Relaxed surfaces of CoGa3O6 (P21/m)

Miller indices refer to the conventional cell with roughly a = 11.7 Å, b = 3.0 Å, c = 5.8 Å, beta = 90.2°. A slab's termination, or an adsorbate's site, needn't be the most stable one. Unless it was free, the lattice is the bulk crystal's, which may come from another functional.

A (012) slab (10 Co, 30 Ga and 60 O atoms), relaxed in r2SCAN:
100
Lattice="8.3135 0 0 0.01 11.6903 0 0 0 24.5122" pbc="T T F"
O 6.674 8.87 7.817
O 4.647 2.888 7.9
O 2.937 8.895 7.931
O 4.583 10.796 7.932
O 0.857 2.928 7.969
O 2.781 4.743 7.951
O 0.688 6.799 7.989
O 6.796 0.649 8.109
Ga 2.75 2.863 8.228
O 7.127 5.031 8.223
O 5.101 6.776 8.195
Ga 4.811 8.86 8.19
Co 2.76 10.736 8.227
O 2.981 0.939 8.333
Co 4.893 0.934 8.278
Ga 4.692 4.765 8.347
Ga 0.835 4.894 8.263
Ga 7.104 6.976 8.279
O 0.821 10.811 8.4
Ga 7.276 10.532 8.467
Ga 8.085 1.761 8.942
Ga 1.906 7.784 9.002
O 6.972 2.782 10.026
O 4.717 0.792 10.098
O 2.858 2.817 10.122
O 0.681 4.871 10.142
O 0.788 8.795 10.088
O 4.92 8.796 10.059
O 2.739 10.778 10.082
Ga 7.079 4.713 10.224
O 5.082 4.947 10.193
O 6.934 6.834 10.189
O 2.955 6.88 10.235
O 0.891 0.899 10.329
Co 2.828 0.964 10.263
Ga 4.902 6.899 10.257
Co 0.822 10.686 10.277
O 7.277 10.715 10.34
Ga 5.876 1.804 11.124
Ga 1.861 3.911 11.156
Ga 8.052 7.862 11.246
Ga 4.04 9.91 11.191
O 6.823 4.747 12.122
O 2.591 0.859 12.155
O 0.775 2.891 12.234
O 4.753 6.76 12.211
Ga 2.731 7.001 12.15
Co 6.977 10.687 12.243
O 0.614 10.792 12.211
O 7.063 0.913 12.301
Co 0.699 1.018 12.269
O 4.802 2.78 12.256
O 2.923 4.945 12.301
O 6.901 8.814 12.279
O 2.875 8.925 12.256
Ga 4.945 4.704 12.362
O 0.853 6.958 12.39
O 5.085 10.846 12.357
Ga 3.637 1.795 13.321
Ga 7.938 3.843 13.266
Ga 5.815 7.794 13.356
Ga 1.801 9.901 13.388
O 0.399 0.99 14.173
Co 6.855 1.019 14.235
Co 4.849 10.741 14.249
O 6.786 10.806 14.183
Ga 2.774 4.806 14.255
O 4.722 4.825 14.277
O 0.742 4.871 14.323
O 2.594 6.758 14.319
Ga 0.597 6.992 14.289
O 4.938 0.927 14.43
O 6.888 2.91 14.424
O 6.995 6.834 14.37
O 4.819 8.888 14.39
O 2.959 10.913 14.415
O 2.757 2.909 14.453
O 0.705 8.924 14.487
Ga 5.771 3.921 15.51
Ga 7.905 9.944 15.571
Ga 0.401 1.173 16.045
O 6.856 0.894 16.113
Ga 0.573 4.729 16.234
Ga 6.841 6.811 16.25
Ga 2.984 6.94 16.165
Co 2.784 10.771 16.234
O 4.695 10.766 16.18
Co 4.917 0.969 16.286
Ga 2.865 2.845 16.322
O 2.576 4.929 16.318
O 0.55 6.674 16.289
Ga 4.927 8.842 16.284
O 0.88 11.056 16.403
O 6.988 4.906 16.524
O 6.82 8.777 16.543
O 3.093 0.909 16.58
O 4.74 2.81 16.581
O 4.895 6.962 16.561
O 3.03 8.817 16.612
O 1.003 2.835 16.696

A (100) slab (2 Co, 6 Ga and 12 O atoms), relaxed in r2SCAN:
20
Lattice="2.9959 0 0 0 5.763 0 0 0 23.8592" pbc="T T F"
O 2.247 0.909 7.049
O 2.247 3.416 7.047
Ga 0.749 2.163 7.306
Ga 2.247 5.045 7.95
O 0.749 5.028 9.018
O 0.749 2.161 9.211
Ga 2.247 2.251 10.241
Co 0.749 5.068 10.927
O 2.247 0.546 11.048
O 2.247 3.865 11.113
O 0.749 1.927 12.746
O 0.749 5.246 12.811
Co 2.247 0.724 12.932
Ga 0.749 3.54 13.618
O 2.247 3.631 14.648
O 2.247 0.764 14.841
Ga 0.749 0.747 15.909
Ga 2.247 3.628 16.553
O 0.749 2.376 16.813
O 0.749 4.883 16.81

A (10-2) slab (8 Co, 24 Ga and 48 O atoms), relaxed in r2SCAN:
80
Lattice="2.9959 0 0 0 24.0873 0 0 0 24.6586" pbc="T T F"
O 2.247 4.141 7.234
O 0.749 10.868 7.228
O 2.247 17.181 7.193
O 2.247 8.42 7.462
O 0.749 23.225 7.514
O 0.749 1.653 7.796
Co 0.749 12.585 7.792
O 0.749 14.512 7.796
Ga 2.247 0.472 7.876
Ga 0.749 3.558 8.078
Ga 2.247 15.614 8.093
O 2.247 20.582 8.076
Ga 0.749 7.676 8.21
Co 2.247 10.191 8.209
Ga 2.247 18.651 8.193
Ga 0.749 21.675 8.446
O 2.247 12.08 8.785
O 0.749 6.093 9.055
O 0.749 9.559 9.289
O 0.749 18.49 9.255
O 2.247 24.049 9.67
O 2.247 3.745 9.793
O 2.247 15.921 9.982
Ga 2.247 5.626 10.333
O 0.749 21.962 10.408
Ga 2.247 12.618 10.617
O 2.247 7.687 10.656
O 0.749 13.645 10.727
Co 0.749 23.882 10.76
Ga 0.749 8.653 10.951
Ga 0.749 18.842 11.032
Ga 0.749 15.59 11.119
O 0.749 1.591 11.193
Ga 2.247 2.665 11.297
O 2.247 19.805 11.279
O 0.749 5.388 11.579
Co 2.247 21.624 11.636
O 2.247 11.211 11.785
O 2.247 23.456 11.948
O 0.749 17.362 12.107
O 2.247 15.305 12.551
O 0.749 9.21 12.711
O 0.749 21.456 12.873
Co 0.749 11.042 13.023
O 2.247 3.191 13.079
Ga 0.749 5.914 13.362
O 0.749 12.862 13.38
O 2.247 6.988 13.465
Ga 2.247 17.077 13.54
Ga 2.247 13.824 13.626
Ga 2.247 24.013 13.708
Co 2.247 8.785 13.898
O 2.247 19.021 13.932
O 0.749 0.892 14.002
Ga 0.749 20.049 14.042
Ga 0.749 2.954 14.325
O 2.247 10.704 14.25
O 0.749 16.746 14.676
O 0.749 4.834 14.865
O 0.749 8.618 14.989
O 2.247 14.177 15.404
O 2.247 23.108 15.37
O 2.247 2.486 15.604
O 0.749 20.587 15.873
Ga 2.247 10.992 16.212
Ga 2.247 0.904 16.449
Co 0.749 22.476 16.449
Ga 0.749 14.016 16.465
Ga 2.247 5.021 16.58
O 0.749 12.085 16.583
Ga 0.749 17.053 16.566
Ga 0.749 8.107 16.782
O 2.247 6.926 16.862
O 2.247 18.155 16.862
Co 2.247 20.081 16.866
O 2.247 9.441 17.144
O 0.749 0.16 17.197
O 0.749 4.439 17.424
O 2.247 21.799 17.431
O 0.749 15.486 17.466
